Relaxed structures from a DFT study of H2O2 adsorbed on Ir(111)

They can include metastable forms and reference structures, such as a clean host or a free molecule. Learned potentials proposed many of the starting structures, and made any amorphous part.

A slab (H2Ir96O2), relaxed in rev-vdW-DF2 with the first 64 atoms held:
100
Lattice="10.9144 0 0 -5.4572 9.4522 0 0 0 27.5" pbc="T T F"
Ir 1.364 0.788 6
Ir 4.093 0.788 6
Ir 6.822 0.788 6
Ir 9.55 0.788 6
Ir 0 3.151 6
Ir 2.729 3.151 6
Ir 5.457 3.151 6
Ir 8.186 3.151 6
Ir -1.364 5.514 6
Ir 1.364 5.514 6
Ir 4.093 5.514 6
Ir 6.822 5.514 6
Ir -2.729 7.877 6
Ir 0 7.877 6
Ir 2.729 7.877 6
Ir 5.457 7.877 6
Ir 0 0 8.228
Ir 2.729 0 8.228
Ir 5.457 0 8.228
Ir 8.186 0 8.228
Ir -1.364 2.363 8.228
Ir 1.364 2.363 8.228
Ir 4.093 2.363 8.228
Ir 6.822 2.363 8.228
Ir -2.729 4.726 8.228
Ir 0 4.726 8.228
Ir 2.729 4.726 8.228
Ir 5.457 4.726 8.228
Ir -4.093 7.089 8.228
Ir -1.364 7.089 8.228
Ir 1.364 7.089 8.228
Ir 4.093 7.089 8.228
Ir 0 1.575 10.456
Ir 2.729 1.575 10.456
Ir 5.457 1.575 10.456
Ir 8.186 1.575 10.456
Ir -1.364 3.938 10.456
Ir 1.364 3.938 10.456
Ir 4.093 3.938 10.456
Ir 6.822 3.938 10.456
Ir -2.729 6.301 10.456
Ir 0 6.301 10.456
Ir 2.729 6.301 10.456
Ir 5.457 6.301 10.456
Ir -4.093 8.665 10.456
Ir -1.364 8.665 10.456
Ir 1.364 8.665 10.456
Ir 4.093 8.665 10.456
Ir 1.364 0.788 12.684
Ir 4.093 0.788 12.684
Ir 6.822 0.788 12.684
Ir 9.55 0.788 12.684
Ir 0 3.151 12.684
Ir 2.729 3.151 12.684
Ir 5.457 3.151 12.684
Ir 8.186 3.151 12.684
Ir -1.364 5.514 12.684
Ir 1.364 5.514 12.684
Ir 4.093 5.514 12.684
Ir 6.822 5.514 12.684
Ir -2.729 7.877 12.684
Ir 0 7.877 12.684
Ir 2.729 7.877 12.684
Ir 5.457 7.877 12.684
Ir -1.362 2.366 14.917
Ir 1.365 2.361 14.902
Ir 4.097 2.36 14.902
Ir 6.828 2.363 14.9
Ir -2.721 4.72 14.919
Ir -0.004 4.718 14.923
Ir 2.732 4.724 14.899
Ir 5.461 4.725 14.897
Ir -4.09 7.087 14.898
Ir -1.361 7.084 14.901
Ir 1.368 7.086 14.899
Ir 4.097 7.088 14.902
Ir -5.454 9.45 14.898
Ir 2.735 9.45 14.896
Ir -2.724 9.451 14.901
Ir 0.004 9.451 14.902
Ir 0.023 1.553 17.084
Ir 2.742 1.568 17.084
Ir 5.47 1.568 17.084
Ir 8.187 1.556 17.084
Ir -1.345 3.934 17.133
Ir 1.398 3.93 17.08
Ir 4.107 3.932 17.082
Ir 6.814 3.929 17.084
Ir -2.724 6.311 17.085
Ir 0.02 6.309 17.079
Ir 2.741 6.295 17.082
Ir 5.468 6.295 17.083
Ir -4.08 8.656 17.082
Ir -1.351 8.658 17.083
Ir 1.378 8.659 17.083
Ir 4.106 8.656 17.083
H 9.377 2.109 19.345
O -1.403 4.033 19.355
H -2.324 4.347 19.523
O -1.387 2.749 20.096

A slab (H2Ir96O2), relaxed in rev-vdW-DF2 with the first 64 atoms held:
100
Lattice="10.9144 0 0 -5.4572 9.4522 0 0 0 27.5" pbc="T T F"
Ir 1.364 0.788 6
Ir 4.093 0.788 6
Ir 6.822 0.788 6
Ir 9.55 0.788 6
Ir 0 3.151 6
Ir 2.729 3.151 6
Ir 5.457 3.151 6
Ir 8.186 3.151 6
Ir -1.364 5.514 6
Ir 1.364 5.514 6
Ir 4.093 5.514 6
Ir 6.822 5.514 6
Ir -2.729 7.877 6
Ir 0 7.877 6
Ir 2.729 7.877 6
Ir 5.457 7.877 6
Ir 0 0 8.228
Ir 2.729 0 8.228
Ir 5.457 0 8.228
Ir 8.186 0 8.228
Ir -1.364 2.363 8.228
Ir 1.364 2.363 8.228
Ir 4.093 2.363 8.228
Ir 6.822 2.363 8.228
Ir -2.729 4.726 8.228
Ir 0 4.726 8.228
Ir 2.729 4.726 8.228
Ir 5.457 4.726 8.228
Ir -4.093 7.089 8.228
Ir -1.364 7.089 8.228
Ir 1.364 7.089 8.228
Ir 4.093 7.089 8.228
Ir 0 1.575 10.456
Ir 2.729 1.575 10.456
Ir 5.457 1.575 10.456
Ir 8.186 1.575 10.456
Ir -1.364 3.938 10.456
Ir 1.364 3.938 10.456
Ir 4.093 3.938 10.456
Ir 6.822 3.938 10.456
Ir -2.729 6.301 10.456
Ir 0 6.301 10.456
Ir 2.729 6.301 10.456
Ir 5.457 6.301 10.456
Ir -4.093 8.665 10.456
Ir -1.364 8.665 10.456
Ir 1.364 8.665 10.456
Ir 4.093 8.665 10.456
Ir 1.364 0.788 12.684
Ir 4.093 0.788 12.684
Ir 6.822 0.788 12.684
Ir 9.55 0.788 12.684
Ir 0 3.151 12.684
Ir 2.729 3.151 12.684
Ir 5.457 3.151 12.684
Ir 8.186 3.151 12.684
Ir -1.364 5.514 12.684
Ir 1.364 5.514 12.684
Ir 4.093 5.514 12.684
Ir 6.822 5.514 12.684
Ir -2.729 7.877 12.684
Ir 0 7.877 12.684
Ir 2.729 7.877 12.684
Ir 5.457 7.877 12.684
Ir 2.733 0.004 14.921
Ir -1.36 2.361 14.898
Ir 1.374 2.357 14.919
Ir 4.09 2.357 14.92
Ir 6.825 2.36 14.897
Ir -2.724 4.724 14.901
Ir 0.004 4.723 14.9
Ir 2.733 4.721 14.902
Ir 5.462 4.722 14.898
Ir -4.086 7.087 14.895
Ir -1.36 7.085 14.893
Ir 1.369 7.088 14.901
Ir 4.097 7.088 14.902
Ir 2.732 9.449 14.902
Ir -5.45 9.45 14.902
Ir 0.001 9.45 14.905
Ir -0.004 1.565 17.085
Ir 2.743 1.571 17.134
Ir 5.489 1.569 17.082
Ir 8.2 1.569 17.082
Ir -1.353 3.932 17.083
Ir 1.37 3.949 17.082
Ir 4.113 3.948 17.079
Ir 6.835 3.931 17.082
Ir -2.716 6.295 17.082
Ir 0.011 6.294 17.081
Ir 2.742 6.295 17.083
Ir 5.472 6.294 17.083
Ir -4.092 8.642 17.082
Ir -1.342 8.641 17.086
Ir 1.378 8.657 17.087
Ir 4.105 8.656 17.084
H 4.231 0.507 19.354
O 2.629 1.581 19.354
H 1.9 0.936 19.522
O 3.753 0.966 20.1
